Relaxed crystal structures

Sb3Se4 (C2/m), relaxed in r2SCAN+D4:
{"group": "C2/m", "cell": {"a": 7.687, "b": 3.956, "c": 13.089, "beta": 101.26}, "sites": [["Sb", "2a", 0, 0, 0], ["Sb", "4i", 0.4732, 0, 0.2762], ["Se", "4i", 0.1467, 0, 0.3893], ["Se", "4i", 0.2944, 0, 0.8714]]}

Y4N3 (R-3m), relaxed in r2SCAN+D4:
{"group": "R-3m", "cell": {"a": 3.479, "c": 34.481}, "sites": [["Y", "6c", 0, 0, 0.1189], ["Y", "6c", 0, 0, 0.3727], ["N", "3a", 0, 0, 0], ["N", "6c", 0, 0, 0.2494]]}

TaTe2 (C2/m), relaxed in r2SCAN+D4:
{"group": "C2/m", "cell": {"a": 14.985, "b": 3.67, "c": 9.539, "beta": 111.84}, "sites": [["Ta", "2a", 0, 0, 0], ["Ta", "4i", 0.3609, 0, 0.7098], ["Te", "4i", 0.0068, 0, 0.3051], ["Te", "4i", 0.2944, 0, 0.3811], ["Te", "4i", 0.3533, 0, 0.9846]]}

TiTe5 (Cmcm), relaxed in r2SCAN+D4:
{"group": "Cmcm", "cell": {"a": 3.914, "b": 14.548, "c": 13.63}, "sites": [["Ti", "4c", 0, 0.186, 0.25], ["Te", "4c", 0, 0.8322, 0.25], ["Te", "8f", 0, 0.2892, 0.0684], ["Te", "8f", 0, 0.4242, 0.6506]]}

Hf3Se2 (I4/mmm), relaxed in r2SCAN+D4:
{"group": "I4/mmm", "cell": {"a": 3.546, "c": 17.075}, "sites": [["Hf", "2a", 0, 0, 0], ["Hf", "4e", 0, 0, 0.3947], ["Se", "4e", 0, 0, 0.167]]}

Hf3S2 (I4/mmm), relaxed in r2SCAN+D4:
{"group": "I4/mmm", "cell": {"a": 3.478, "c": 15.411}, "sites": [["Hf", "2a", 0, 0, 0], ["Hf", "4e", 0, 0, 0.3773], ["S", "4e", 0, 0, 0.1758]]}

Hf3Se2 (P63/mmc), relaxed in r2SCAN+D4:
{"group": "P6_3/mmc", "cell": {"a": 3.462, "c": 19.392}, "sites": [["Hf", "2c", "1/3", "2/3", 0.25], ["Hf", "4f", "1/3", "2/3", 0.0588], ["Se", "4e", 0, 0, 0.1558]]}
